Relaxed point defects in Pr3TmO6 (R-3)

Each is one defect in a periodic cell, named by the atoms that it adds and removes. Nearby atoms may have rearranged, and its site needn't be the most stable one. Unless it was free, the lattice is the bulk crystal's, which may come from another functional.

O in place of one Pr atom (O37Pr17Tm6, charge -3), loosely relaxed in r2SCAN:
60
Lattice="5.0076 -8.6735 0 -5.0076 -8.6735 0 0 0 -11.6079" pbc="T T T"
Tm 4.94 -8.705 -11.593
O -1.215 -12.728 -10.968
O -3.264 -7.555 -11.037
O 1.922 -11.804 -10.802
O -0.765 -9.629 -10.704
O 3.075 -8.82 -10.594
O 0.622 -1.607 -10.178
Pr 1.006 -8.007 -10.128
Pr -2.578 -5.418 -10.081
Pr 1.594 -3.862 -10.112
O 0.806 -15.948 -9.863
Tm -0.014 -11.527 -9.649
Pr 3.414 -10.653 -9.195
Pr -2.558 -9.005 -9.167
O 1.512 -5.966 -9.186
O -0.735 -4.18 -9.13
O -1.198 -7.11 -8.995
O 0.991 -13.06 -8.474
O -1.965 -11.273 -8.521
O 1.179 -9.879 -8.538
Tm -0.06 -5.768 -7.743
O 3.77 -10.229 -6.862
O -3.085 -8.922 -6.822
O -0.79 -15.535 -6.63
Pr 0.832 -13.899 -6.384
Pr 1.503 -9.58 -6.261
O 0.608 -7.364 -6.298
O -1.773 -5.548 -6.271
O 1.014 -4.404 -6.328
Pr -2.512 -11.224 -6.247
Tm 4.964 -8.647 -5.735
O -1.096 -12.896 -5.256
O 1.66 -11.794 -5.26
O -0.674 -9.96 -5.251
Pr -1.583 -7.736 -5.284
Pr 2.446 -6.134 -5.338
Pr -1.005 -3.478 -5.334
O 0.733 -1.875 -4.707
O 2.973 -8.467 -4.618
O -3.803 -7.163 -4.582
Tm -0.013 -11.567 -3.863
O -0.807 -3.994 -3.065
O -1.21 -7.375 -2.984
O 1.928 -6.039 -3.019
O 0.643 -13.159 -2.462
O -1.72 -11.349 -2.489
O 0.999 -10.196 -2.424
Pr 0.925 -2.361 -2.444
Pr 2.491 -8.326 -2.327
Pr -3.472 -6.728 -2.313
Tm -0.029 -5.778 -1.913
O -3.349 -9.01 -1.555
O 3.973 -10.053 -1.506
O -0.667 -15.75 -1.391
Pr -1.53 -13.519 -1.44
Pr 2.455 -11.881 -1.442
Pr -0.994 -9.284 -1.377
O 0.694 -7.582 -0.834
O -1.946 -5.441 -0.834
O 1.164 -4.231 -0.824

O in place of one Pr atom (O37Pr17Tm6, charge -5), loosely relaxed in r2SCAN:
60
Lattice="5.0076 -8.6735 0 -5.0076 -8.6735 0 0 0 -11.6079" pbc="T T T"
O -2.633 -7.726 -11.577
Tm -4.88 -8.514 -11.469
O -1.215 -12.772 -10.94
O 1.886 -11.838 -10.774
O -0.683 -9.703 -10.654
O 3.11 -8.816 -10.665
O 0.656 -1.66 -10.283
Pr -2.7 -5.679 -10.163
Pr 1.032 -8.043 -10.124
Pr 1.583 -3.884 -10.101
O -4.249 -7.413 -9.66
Tm -0.009 -11.571 -9.618
Pr 3.432 -10.684 -9.27
Pr -2.583 -8.959 -9.227
O 1.514 -5.999 -9.161
O -0.729 -4.196 -9.135
O -1.188 -7.121 -8.973
O -1.996 -11.312 -8.511
O 1.227 -9.902 -8.524
O 0.978 -13.102 -8.439
Tm -0.083 -5.754 -7.758
O 3.771 -10.221 -6.889
O -3.085 -8.929 -6.806
O -0.841 -15.518 -6.561
Pr 0.801 -13.894 -6.357
Pr -2.523 -11.216 -6.257
Pr 1.522 -9.569 -6.256
O 0.606 -7.361 -6.286
O -1.787 -5.546 -6.264
O 1.001 -4.41 -6.318
Tm 4.968 -8.637 -5.724
Pr -1.031 -3.474 -5.354
O -0.679 -9.946 -5.28
Pr -1.597 -7.73 -5.281
Pr 2.415 -6.131 -5.288
O -1.128 -12.872 -5.211
O 1.635 -11.767 -5.246
O 0.701 -1.895 -4.741
O 2.972 -8.478 -4.573
O -3.798 -7.145 -4.599
Tm -0.042 -11.487 -3.812
O -0.837 -4.015 -3.111
O -1.19 -7.329 -2.999
O 1.94 -6.027 -2.981
O 0.621 -13.115 -2.47
O -1.753 -11.307 -2.453
Pr 0.864 -2.384 -2.458
O 0.963 -10.133 -2.401
Pr -3.421 -6.697 -2.262
Pr 2.512 -8.337 -2.229
O -3.541 -9.01 -1.871
Tm -0.04 -5.76 -1.889
O 3.933 -10.077 -1.502
Pr -1.529 -13.487 -1.442
Pr 2.411 -11.828 -1.402
O -0.63 -15.676 -1.32
Pr -1.189 -9.158 -1.253
O -1.923 -5.312 -0.854
O 0.687 -7.547 -0.797
O 1.17 -4.238 -0.809

O in place of one Pr atom (O37Pr17Tm6, charge -2, atomic moments summing to 0.8 μB), loosely relaxed in r2SCAN:
60
Lattice="5.0076 -8.6735 0 -5.0076 -8.6735 0 0 0 -11.6079" pbc="T T T"
O -1.217 -12.745 -10.954
O -3.271 -7.548 -11.022
O 1.938 -11.794 -10.788
O -0.772 -9.645 -10.71
O 3.081 -8.796 -10.582
O 0.625 -1.595 -10.173
Pr 0.967 -8.038 -10.144
Pr -2.559 -5.415 -10.097
Pr 1.592 -3.821 -10.129
O -4.19 -7.266 -9.848
Tm -0.015 -11.524 -9.651
Pr 3.426 -10.657 -9.189
Pr -2.555 -9.005 -9.158
O 1.518 -5.967 -9.18
O -0.704 -4.19 -9.132
O -1.161 -7.108 -9.017
O 1.008 -13.068 -8.483
O -1.962 -11.27 -8.525
O 1.184 -9.887 -8.546
Tm -0.069 -5.769 -7.698
O 3.769 -10.234 -6.868
O -3.081 -8.924 -6.824
O -0.783 -15.533 -6.646
Pr 0.842 -13.89 -6.37
Pr 1.499 -9.583 -6.26
O 0.606 -7.364 -6.296
O -1.771 -5.552 -6.276
O 1.014 -4.41 -6.318
Pr -2.507 -11.228 -6.246
Tm 4.966 -8.669 -5.74
O -1.095 -12.904 -5.256
O 1.66 -11.799 -5.265
O -0.675 -9.962 -5.251
Pr -1.583 -7.748 -5.281
Pr 2.442 -6.131 -5.319
Pr -1.006 -3.477 -5.32
O 0.73 -1.869 -4.71
O 2.976 -8.463 -4.632
O -3.823 -7.147 -4.605
Tm -0.016 -11.568 -3.862
O -0.809 -3.99 -3.056
O -1.223 -7.37 -2.987
O 1.922 -6.038 -3.016
O 0.639 -13.159 -2.463
O -1.727 -11.351 -2.491
O 0.997 -10.197 -2.425
Pr 0.923 -2.359 -2.441
Pr 2.487 -8.328 -2.339
Pr -3.482 -6.718 -2.319
Tm -0.035 -5.777 -1.911
O 3.966 -10.05 -1.486
O -3.36 -9.005 -1.549
O -0.671 -15.753 -1.394
Pr -1.534 -13.526 -1.448
Pr 2.45 -11.88 -1.447
Pr -1.003 -9.281 -1.392
O 0.691 -7.59 -0.836
O -1.954 -5.443 -0.834
O 1.165 -4.228 -0.821
Tm 4.95 -8.701 -0.001

O in place of one Pr atom (O37Pr17Tm6, charge -4, atomic moments summing to 0.8 μB), loosely relaxed in r2SCAN:
60
Lattice="5.0076 -8.6735 0 -5.0076 -8.6735 0 0 0 -11.6079" pbc="T T T"
Tm -4.952 -8.613 -11.547
O -2.88 -7.719 -11.337
O -1.215 -12.757 -10.953
O 1.907 -11.832 -10.79
O -0.704 -9.684 -10.678
O 3.111 -8.814 -10.621
O 0.641 -1.649 -10.233
Pr 1.031 -8.027 -10.119
Pr -2.631 -5.557 -10.13
Pr 1.589 -3.881 -10.105
O 0.763 -16.018 -9.738
Tm -0.006 -11.562 -9.631
Pr 3.429 -10.679 -9.238
Pr -2.554 -8.983 -9.218
O 1.522 -5.987 -9.162
O -0.741 -4.208 -9.144
O -1.174 -7.127 -8.974
O 0.995 -13.102 -8.461
O -1.973 -11.297 -8.521
O 1.208 -9.9 -8.531
Tm -0.069 -5.762 -7.747
O 3.77 -10.22 -6.879
O -3.091 -8.916 -6.819
O -0.818 -15.521 -6.595
Pr 0.812 -13.888 -6.363
Pr -2.518 -11.213 -6.262
Pr 1.51 -9.572 -6.26
O 0.604 -7.361 -6.283
O -1.784 -5.544 -6.265
O 1.007 -4.401 -6.322
Tm 4.965 -8.637 -5.73
O -0.682 -9.947 -5.265
Pr -1.597 -7.731 -5.28
Pr 2.427 -6.128 -5.312
Pr -1.022 -3.471 -5.348
O -1.118 -12.876 -5.222
O 1.645 -11.771 -5.244
O 0.714 -1.882 -4.731
O 2.97 -8.473 -4.59
O -3.805 -7.137 -4.59
Tm -0.036 -11.513 -3.833
O -0.832 -4.002 -3.092
O -1.209 -7.345 -2.983
O 1.928 -6.032 -2.998
O 0.627 -13.126 -2.466
O -1.737 -11.316 -2.455
Pr 0.886 -2.377 -2.461
O 0.947 -10.147 -2.382
Pr 2.496 -8.327 -2.272
Pr -3.452 -6.699 -2.288
Tm -0.039 -5.763 -1.901
O -3.451 -9.017 -1.77
O 3.956 -10.053 -1.495
O -0.652 -15.71 -1.361
Pr -1.534 -13.499 -1.44
Pr 2.433 -11.843 -1.423
Pr -1.109 -9.209 -1.296
O -1.94 -5.365 -0.852
O 0.677 -7.556 -0.806
O 1.166 -4.234 -0.817

O in place of one Tm atom (O37Pr18Tm5, charge +1, atomic moments summing to 1.7 μB), loosely relaxed in r2SCAN:
60
Lattice="5.0076 -8.6735 0 -5.0076 -8.6735 0 0 0 -11.6079" pbc="T T T"
O -0.117 -0.73 -11.567
O -1.204 -13.165 -10.779
O 1.889 -11.794 -10.777
O -0.792 -9.704 -10.794
O 0.489 -1.598 -10.623
Pr 1.531 -3.922 -10.177
Pr 0.889 -8.073 -10.119
Pr -2.49 -5.407 -10.116
O 3.193 -8.474 -10.024
O -3.894 -7.233 -10.048
Tm -0.069 -11.562 -9.679
Pr -2.582 -8.921 -9.263
Pr -0.898 -15.099 -9.246
Pr 3.358 -10.645 -9.177
O 1.685 -6.012 -9.168
O -0.63 -4.149 -9.157
O -1.072 -7.136 -9.107
O -2.12 -11.284 -8.684
O 0.737 -13.317 -8.567
O 1.142 -10.025 -8.547
Tm 0.004 -5.752 -7.714
O -0.76 -15.517 -6.903
O 3.807 -10.239 -6.907
O -3.051 -8.908 -6.943
Pr 0.945 -13.862 -6.295
Pr -2.474 -11.196 -6.328
Pr 1.539 -9.563 -6.251
O 0.659 -7.355 -6.338
O -1.7 -5.518 -6.339
O 1.071 -4.409 -6.321
Tm -4.994 -8.651 -5.808
O -1.05 -12.897 -5.271
O 1.719 -11.787 -5.266
O -0.644 -9.954 -5.257
Pr -1.536 -7.74 -5.338
Pr 2.496 -6.118 -5.333
Pr -0.937 -3.45 -5.315
O 3.074 -8.42 -4.665
O -3.793 -7.095 -4.705
O 0.797 -1.819 -4.709
Tm 0.028 -11.555 -3.898
O -1.157 -7.347 -3.027
O 1.936 -6.043 -3.031
O -0.78 -3.859 -2.97
O -1.66 -11.332 -2.456
O 0.668 -13.126 -2.438
O 1.164 -10.207 -2.45
Pr 2.588 -8.23 -2.369
Pr -3.499 -6.723 -2.377
Pr 1.052 -2.324 -2.427
Tm -0.005 -5.76 -1.934
O -0.647 -15.698 -1.578
O -3.161 -8.941 -1.615
Pr -1.495 -13.541 -1.463
Pr -0.825 -9.252 -1.479
Pr 2.426 -11.977 -1.438
O 4.156 -10.134 -0.92
O 1.235 -4.217 -0.864
O 0.798 -7.564 -0.819
O -1.96 -5.534 -0.817

O in place of one Tm atom (O37Pr18Tm5, charge -1), loosely relaxed in r2SCAN:
60
Lattice="5.0076 -8.6735 0 -5.0076 -8.6735 0 0 0 -11.6079" pbc="T T T"
O -0.209 -0.775 -11.548
O -1.211 -13.164 -10.774
O 1.873 -11.789 -10.782
O -0.811 -9.71 -10.8
O 0.479 -1.677 -10.598
Pr 1.506 -3.888 -10.195
Pr 0.879 -8.063 -10.11
Pr -2.501 -5.403 -10.095
O -3.9 -7.199 -9.989
O 3.081 -8.404 -9.764
Tm -0.082 -11.557 -9.67
Pr -2.619 -8.923 -9.31
Pr -0.933 -15.108 -9.23
Pr 3.355 -10.583 -9.228
O 1.651 -5.961 -9.164
O -1.09 -7.141 -9.069
O -0.652 -4.145 -9.125
O -2.129 -11.286 -8.669
O 0.735 -13.291 -8.538
O 1.072 -10.055 -8.517
Tm 0 -5.735 -7.721
O -3.06 -8.919 -6.959
O -0.759 -15.505 -6.879
O 3.806 -10.237 -6.912
Pr 0.945 -13.862 -6.294
Pr -2.466 -11.196 -6.326
Pr 1.538 -9.571 -6.273
O 0.669 -7.35 -6.342
O -1.695 -5.51 -6.319
O 1.071 -4.402 -6.309
Tm -4.991 -8.652 -5.812
O -1.044 -12.898 -5.287
O 1.728 -11.787 -5.291
O -0.64 -9.955 -5.269
Pr -1.525 -7.733 -5.331
Pr 2.494 -6.111 -5.327
Pr -0.926 -3.437 -5.302
O 3.08 -8.414 -4.671
O -3.782 -7.108 -4.712
O 0.804 -1.811 -4.725
Tm 0.047 -11.567 -3.885
O -1.085 -7.292 -3.086
O 1.954 -6.044 -3.043
O -0.77 -3.879 -2.994
O 0.702 -13.149 -2.475
O -1.619 -11.361 -2.472
O 1.187 -10.225 -2.49
Pr -3.493 -6.805 -2.351
Pr 1.078 -2.268 -2.396
Pr 2.627 -8.256 -2.343
Tm 0.02 -5.759 -1.947
O -3.072 -8.964 -1.722
O -0.655 -15.683 -1.612
Pr -1.47 -13.547 -1.464
Pr 2.455 -11.982 -1.451
Pr -0.839 -9.24 -1.507
O -0.88 -1.532 -1.028
O 1.253 -4.216 -0.871
O 0.827 -7.559 -0.822
O -1.943 -5.549 -0.8

O in place of one Tm atom (O37Pr18Tm5, charge -3), loosely relaxed in r2SCAN:
60
Lattice="5.0076 -8.6735 0 -5.0076 -8.6735 0 0 0 -11.6079" pbc="T T T"
O -1.147 -13.14 -10.813
O 1.971 -11.825 -10.822
O -0.74 -9.749 -10.792
O 3.324 -8.433 -10.25
O -3.933 -7.319 -10.197
Pr -2.475 -5.449 -10.182
Pr 1.579 -3.789 -10.196
O 0.686 -1.581 -10.212
Pr 0.964 -8.102 -10.114
Tm 0.022 -11.581 -9.708
Pr 3.491 -10.671 -9.26
O -1.046 -7.108 -9.292
O 1.724 -5.989 -9.299
O -0.612 -4.189 -9.32
Pr -0.93 -15.007 -9.204
Pr -2.477 -9.013 -9.207
O 1.188 -10.019 -8.656
O 0.816 -13.365 -8.619
O -1.923 -11.357 -8.634
Tm 0.02 -5.755 -7.854
O -0.936 -15.182 -6.976
O 3.63 -10.594 -7.034
O -2.61 -8.934 -6.985
O 0.695 -7.438 -6.727
O -1.645 -5.527 -6.47
O 1.103 -4.468 -6.46
Pr -2.439 -11.187 -6.258
Pr 1.565 -9.677 -6.342
Pr 0.928 -13.925 -6.238
Pr -1.434 -7.732 -5.399
Pr 2.432 -6.141 -5.391
Pr -0.879 -3.471 -5.389
O 1.726 -11.846 -5.188
O -0.606 -10.024 -5.242
O -1.062 -12.93 -5.142
O 2.988 -8.478 -4.711
O -3.507 -6.835 -4.667
O 0.944 -2.162 -4.658
O 1.522 -8.278 -4.365
Tm 0.04 -11.554 -3.844
O -1.099 -7.374 -3.001
O 2.04 -5.966 -2.959
O -0.748 -4.004 -3.018
O 0.7 -13.161 -2.416
O -1.649 -11.304 -2.394
Pr -3.396 -6.698 -2.447
Pr 0.988 -2.337 -2.439
O 1.089 -10.252 -2.31
Pr 2.527 -8.319 -2.274
Tm 0.053 -5.779 -1.944
Pr -1.468 -13.527 -1.49
Pr 2.533 -11.919 -1.483
Pr -0.907 -9.241 -1.454
O -0.579 -15.742 -1.398
O 4.003 -10.041 -1.398
O -3.262 -8.914 -1.413
O 1.231 -4.194 -0.852
O 0.811 -7.588 -0.79
O -1.911 -5.552 -0.844
Tm -4.948 -8.666 -0.005

O in place of one Tm atom (O37Pr18Tm5, charge -5), loosely relaxed in r2SCAN:
60
Lattice="5.0076 -8.6735 0 -5.0076 -8.6735 0 0 0 -11.6079" pbc="T T T"
O 0.799 -1.832 -10.978
O 2.047 -11.801 -10.893
O -0.738 -9.761 -10.864
O -1.123 -13.151 -10.832
Pr -2.434 -5.445 -10.215
Pr 0.945 -8.099 -10.144
O -3.872 -7.228 -10.059
O 3.228 -8.396 -10.006
Pr 1.6 -3.773 -9.965
Tm 0.127 -11.551 -9.748
Pr -2.743 -9.084 -9.43
Pr -0.882 -15.08 -9.331
Pr 3.752 -10.541 -9.299
O -1.043 -7.183 -9.156
O -0.665 -4.264 -9.22
O 1.701 -6.036 -9.071
O 0.882 -13.335 -8.623
O -1.643 -11.403 -8.589
O 1.231 -10 -8.625
O 0.872 -2.001 -8.352
Tm -0.061 -5.772 -7.77
O -0.775 -15.443 -6.985
O -3.001 -8.688 -6.956
O 3.641 -10.184 -6.87
Pr -2.628 -11.104 -6.484
O 0.613 -7.357 -6.369
Pr 0.925 -13.816 -6.349
Pr 1.474 -9.587 -6.348
O -1.721 -5.464 -6.328
O 0.994 -4.414 -6.335
Tm -0.014 -17.32 -5.926
O -1.11 -12.88 -5.383
Pr -1.57 -7.7 -5.372
Pr 2.454 -6.068 -5.396
O 1.659 -11.771 -5.258
O -0.737 -9.926 -5.345
Pr -0.909 -3.354 -5.264
O 0.711 -1.708 -4.862
O 3.01 -8.34 -4.787
O -3.858 -7.028 -4.76
Tm -0.152 -11.523 -3.944
O -1.151 -7.287 -3.107
O 1.866 -5.939 -3.138
O -0.783 -3.941 -3
O 0.564 -13.103 -2.57
O 0.967 -10.159 -2.624
Pr 2.558 -8.282 -2.453
O -1.765 -11.302 -2.434
Pr -3.583 -6.729 -2.418
Tm -0.019 -5.734 -1.975
O -0.742 -15.601 -1.707
O 3.694 -10.064 -1.687
Pr 0.824 -2.124 -1.692
Pr 2.365 -11.903 -1.588
O -3.13 -8.788 -1.597
Pr -1.602 -13.497 -1.502
Pr -0.911 -9.195 -1.531
O 0.789 -7.571 -0.856
O -2.022 -5.545 -0.917
O 1.179 -4.359 -0.709

O in place of one Tm atom (O37Pr18Tm5, charge -2, atomic moments summing to 0.9 μB), loosely relaxed in r2SCAN:
60
Lattice="5.0076 -8.6735 0 -5.0076 -8.6735 0 0 0 -11.6079" pbc="T T T"
O -0.025 -2.001 -11.259
O -1.183 -13.157 -10.776
O 1.88 -11.761 -10.798
O -0.768 -9.707 -10.763
Pr 1.579 -3.913 -10.151
Pr 0.946 -8.054 -10.146
Pr -2.453 -5.356 -10.138
O 0.678 -1.55 -10.144
O 3.183 -8.444 -9.984
O -3.801 -7.207 -9.986
Tm -0.048 -11.552 -9.662
Pr -0.861 -15.149 -9.289
Pr 3.368 -10.584 -9.237
Pr -2.486 -8.878 -9.215
O -1.01 -7.083 -9.118
O 1.721 -5.977 -9.119
O -0.608 -4.134 -9.134
O 0.77 -13.297 -8.552
O -2.05 -11.284 -8.617
O 1.119 -10.007 -8.531
Tm 0.013 -5.726 -7.715
O -0.734 -15.498 -6.924
O 3.807 -10.201 -6.911
O -3.037 -8.872 -6.906
Pr 0.94 -13.843 -6.288
Pr -2.49 -11.165 -6.293
Pr 1.538 -9.55 -6.262
O 0.649 -7.331 -6.328
O -1.703 -5.508 -6.34
O 1.06 -4.38 -6.314
Tm 0.003 -17.311 -5.796
O -1.06 -12.877 -5.326
O 1.715 -11.76 -5.29
O -0.652 -9.928 -5.304
Pr -1.533 -7.705 -5.288
Pr 2.489 -6.091 -5.327
Pr -0.935 -3.429 -5.288
O 3.051 -8.369 -4.725
O -3.805 -7.078 -4.689
O 0.768 -1.79 -4.704
Tm -0.003 -11.531 -3.881
O 1.919 -5.948 -3.082
O -0.778 -4.007 -3.053
O -1.134 -7.334 -3.044
O 0.665 -13.122 -2.519
O -1.69 -11.316 -2.511
O 1.037 -10.182 -2.51
Pr 2.604 -8.28 -2.361
Pr -3.538 -6.779 -2.299
Pr 0.923 -2.199 -2.304
Tm -0.005 -5.762 -1.961
O 3.832 -10.085 -1.764
O -0.699 -15.603 -1.591
O -3.157 -8.927 -1.556
Pr -1.525 -13.493 -1.51
Pr 2.455 -11.903 -1.501
Pr -0.908 -9.238 -1.479
O 0.794 -7.558 -0.811
O -1.96 -5.53 -0.806
O 1.212 -4.235 -0.816

O in place of one Tm atom (O37Pr18Tm5, charge -4, atomic moments summing to 0.9 μB), loosely relaxed in r2SCAN:
60
Lattice="5.0076 -8.6735 0 -5.0076 -8.6735 0 0 0 -11.6079" pbc="T T T"
O 1.992 -11.797 -10.895
O -0.74 -9.745 -10.855
O -1.142 -13.171 -10.83
O 0.809 -1.824 -10.831
Pr 0.931 -8.087 -10.154
Pr -2.448 -5.424 -10.211
O 3.202 -8.394 -10.051
O -3.87 -7.208 -10.067
Pr 1.601 -3.856 -10.025
Tm 0.072 -11.552 -9.741
Pr 3.611 -10.539 -9.363
Pr -2.689 -9.022 -9.429
Pr -0.882 -15.103 -9.321
O -1.057 -7.169 -9.154
O -0.66 -4.252 -9.226
O 1.699 -6.047 -9.062
O 0.846 -13.317 -8.611
O -1.767 -11.361 -8.632
O 1.214 -10.013 -8.625
O 0.736 -1.886 -8.396
Tm -0.066 -5.767 -7.765
O -0.755 -15.451 -6.972
O -2.994 -8.738 -6.957
O 3.709 -10.19 -6.925
Pr -2.576 -11.112 -6.447
O 0.622 -7.356 -6.364
O 1.01 -4.389 -6.365
Pr 0.939 -13.814 -6.34
Pr 1.507 -9.585 -6.345
O -1.711 -5.471 -6.316
Tm 0.003 -17.304 -5.895
O -1.103 -12.869 -5.393
O -0.705 -9.932 -5.365
Pr -1.559 -7.704 -5.366
Pr 2.457 -6.069 -5.405
O 1.686 -11.756 -5.263
Pr -0.892 -3.366 -5.25
O 0.739 -1.722 -4.852
O 3.025 -8.356 -4.791
O -3.843 -7.043 -4.755
Tm -0.13 -11.523 -3.94
O -1.148 -7.305 -3.103
O 1.874 -5.951 -3.141
O -0.757 -3.937 -2.994
O 0.57 -13.119 -2.583
O 0.98 -10.167 -2.619
O -1.764 -11.303 -2.451
Pr 2.571 -8.297 -2.44
Pr -3.569 -6.748 -2.405
Tm -0.018 -5.747 -1.985
O -0.734 -15.608 -1.71
Pr 0.842 -2.127 -1.699
Pr 2.368 -11.91 -1.597
O 3.719 -10.078 -1.645
Pr -1.592 -13.506 -1.521
Pr -0.904 -9.204 -1.532
O -3.131 -8.806 -1.537
O 0.792 -7.568 -0.86
O -2.015 -5.536 -0.912
O 1.178 -4.339 -0.715

Pr in place of one O atom (O35Pr19Tm6, charge +1, atomic moments summing to 1.3 μB), loosely relaxed in r2SCAN:
60
Lattice="5.0076 -8.6735 0 -5.0076 -8.6735 0 0 0 -11.6079" pbc="T T T"
Tm 0.001 -0.035 -11.607
O -1.168 -12.888 -10.836
O 1.999 -11.741 -10.777
O -0.775 -9.679 -10.778
O -3.837 -7.282 -10.364
Pr 0.885 -8.059 -10.27
Pr -2.387 -5.403 -10.178
O 0.648 -1.583 -10.167
O 3.336 -8.406 -10.086
Pr 1.568 -3.758 -10.118
Tm 0.039 -11.428 -9.65
Pr -0.737 -14.794 -9.564
Pr 3.491 -10.716 -9.184
O -1.022 -7.123 -9.177
O 1.78 -6.04 -9.179
Pr -2.567 -8.948 -9.135
O -0.587 -4.193 -9.131
O 0.865 -13.294 -8.619
O -1.921 -11.241 -8.565
O 1.229 -9.92 -8.472
Tm 0.034 -5.79 -7.754
Pr 2.835 -7.908 -7.72
O 3.787 -10.214 -6.845
O -2.984 -8.967 -6.805
O 0.725 -7.413 -6.375
O -1.688 -5.586 -6.376
Pr 0.945 -13.911 -6.339
Pr -2.443 -11.251 -6.291
O 1.034 -4.419 -6.323
Pr 1.416 -9.797 -6.026
Tm -4.875 -8.783 -5.639
O -1.054 -12.96 -5.262
Pr -1.507 -7.741 -5.308
Pr -0.948 -3.529 -5.312
O 1.696 -11.964 -5.167
Pr 2.375 -5.974 -5.154
O -0.741 -10.015 -5.141
O 3.047 -8.339 -4.811
O -3.806 -7.106 -4.69
O 0.776 -1.916 -4.66
Tm -0.053 -11.675 -3.8
O -1.217 -7.356 -3.016
O -0.771 -3.988 -3.025
O 1.935 -6.029 -2.928
O 1.061 -10.211 -2.546
O 0.608 -13.19 -2.378
O -1.735 -11.38 -2.428
Pr 2.536 -8.339 -2.438
Pr -3.492 -6.712 -2.374
Pr 0.926 -2.359 -2.366
Tm -0.035 -5.787 -1.905
Pr 2.455 -11.898 -1.469
Pr -0.972 -9.285 -1.497
O -0.686 -15.766 -1.351
Pr -1.563 -13.545 -1.417
O 3.925 -10.026 -1.414
O -3.331 -8.942 -1.426
O 0.765 -7.649 -0.904
O -1.966 -5.515 -0.846
O 1.155 -4.23 -0.775

Pr in place of one O atom (O35Pr19Tm6, charge +3), relaxed in r2SCAN:
60
Lattice="5.0076 -8.6735 0 -5.0076 -8.6735 0 0 0 -11.6079" pbc="T T T"
Tm 0.008 -0.05 -11.604
O -1.109 -12.92 -10.815
O -0.715 -9.689 -10.788
O 2.023 -11.743 -10.744
Pr 0.851 -8.044 -10.383
O -3.846 -7.278 -10.32
Pr -2.353 -5.406 -10.214
Pr 1.596 -3.732 -10.115
O 0.672 -1.577 -10.14
O 3.309 -8.403 -10.037
Pr -0.675 -14.769 -9.607
Tm 0.086 -11.42 -9.619
Pr 3.539 -10.752 -9.181
O -0.972 -7.108 -9.219
O -0.541 -4.202 -9.161
Pr -2.522 -8.956 -9.146
O 1.882 -6.029 -9.004
O 0.861 -13.324 -8.617
O -1.887 -11.236 -8.566
O 1.296 -9.89 -8.393
Pr 2.629 -7.875 -7.83
Tm -0.016 -5.754 -7.733
O 3.768 -10.153 -6.873
O -3.027 -8.949 -6.84
O 0.752 -7.425 -6.448
O -1.683 -5.59 -6.351
Pr 0.968 -13.918 -6.322
Pr -2.455 -11.248 -6.298
O 1.034 -4.437 -6.294
Pr 1.442 -9.841 -5.933
Tm -4.911 -8.786 -5.657
O -1.053 -12.991 -5.305
Pr -1.536 -7.759 -5.312
Pr -0.932 -3.533 -5.276
O 1.693 -11.974 -5.164
O -0.724 -10.03 -5.171
Pr 2.384 -5.99 -5.124
O 3.015 -8.355 -4.791
O -3.83 -7.106 -4.713
O 0.756 -1.891 -4.668
Tm -0.083 -11.708 -3.794
O -1.242 -7.356 -3.038
O -0.784 -3.969 -3.017
O 1.93 -6.012 -2.949
O 1.056 -10.213 -2.594
O 0.589 -13.198 -2.381
O -1.755 -11.38 -2.447
Pr 2.543 -8.349 -2.425
Pr -3.513 -6.714 -2.381
Pr 0.912 -2.353 -2.361
Tm -0.059 -5.773 -1.931
Pr 2.432 -11.891 -1.465
Pr -0.989 -9.289 -1.542
Pr -1.579 -13.541 -1.42
O 3.912 -10.023 -1.382
O -3.343 -8.939 -1.409
O -0.709 -15.75 -1.267
O 0.743 -7.64 -0.956
O -1.982 -5.518 -0.865
O 1.156 -4.243 -0.755

Pr in place of one O atom (O35Pr19Tm6, charge +5), loosely relaxed in r2SCAN:
60
Lattice="5.0076 -8.6735 0 -5.0076 -8.6735 0 0 0 -11.6079" pbc="T T T"
Pr 0.978 -14.004 -11.546
Tm 0.036 -0.145 -11.497
O -1.155 -13.233 -10.975
O -0.803 -9.8 -10.788
O 1.926 -12.113 -10.715
O 3.311 -8.463 -10.263
Pr 0.909 -8.135 -10.211
O -3.971 -7.259 -10.238
Pr 1.511 -3.846 -10.235
O 0.655 -1.623 -10.241
Tm -0.058 -11.522 -9.589
O 1.728 -6.048 -9.259
Pr 3.472 -10.674 -9.209
Pr -2.508 -9.1 -9.193
Pr -2.282 -5.49 -9.083
Pr -1.054 -15.162 -9.038
O -0.469 -4.137 -8.996
O -0.93 -7.332 -8.905
O -2.005 -11.396 -8.621
O 1.214 -10.056 -8.631
O 0.574 -13.432 -8.509
Tm 0.334 -5.841 -7.66
O 3.782 -10.276 -6.965
O -3.067 -9.025 -6.963
O -0.856 -15.552 -6.823
O -1.793 -5.522 -6.769
Pr -2.481 -11.304 -6.279
Pr 1.552 -9.638 -6.294
O 0.742 -7.422 -6.28
Pr 0.795 -13.846 -6.186
O 1.115 -4.525 -6.191
Tm -0.018 -0.063 -5.873
Pr -1.496 -7.819 -5.58
Pr -0.947 -3.499 -5.434
O -0.639 -10.015 -5.323
O 1.697 -11.849 -5.161
Pr 2.501 -6.206 -5.175
O -1.092 -12.969 -5.058
O -3.748 -7.121 -4.923
O 0.728 -1.859 -4.827
O 3.065 -8.533 -4.649
Tm -0.027 -11.48 -3.882
O -1.135 -7.31 -3.229
O -0.786 -3.885 -3.12
O 2.032 -6.129 -2.893
Pr -3.279 -6.715 -2.775
O -1.836 -11.149 -2.56
Pr 0.821 -2.136 -2.578
Pr 2.326 -8.456 -2.444
O 0.97 -10.272 -2.345
O 0.536 -13.316 -2.175
Tm -0.035 -5.766 -1.974
Pr -1.819 -13.235 -1.682
Pr 2.634 -11.85 -1.558
O -3.478 -8.637 -1.52
O 3.896 -9.861 -1.428
Pr -1.055 -9.191 -1.417
O -1.987 -5.527 -1.031
O 0.638 -7.608 -0.869
O 1.051 -4.046 -0.942
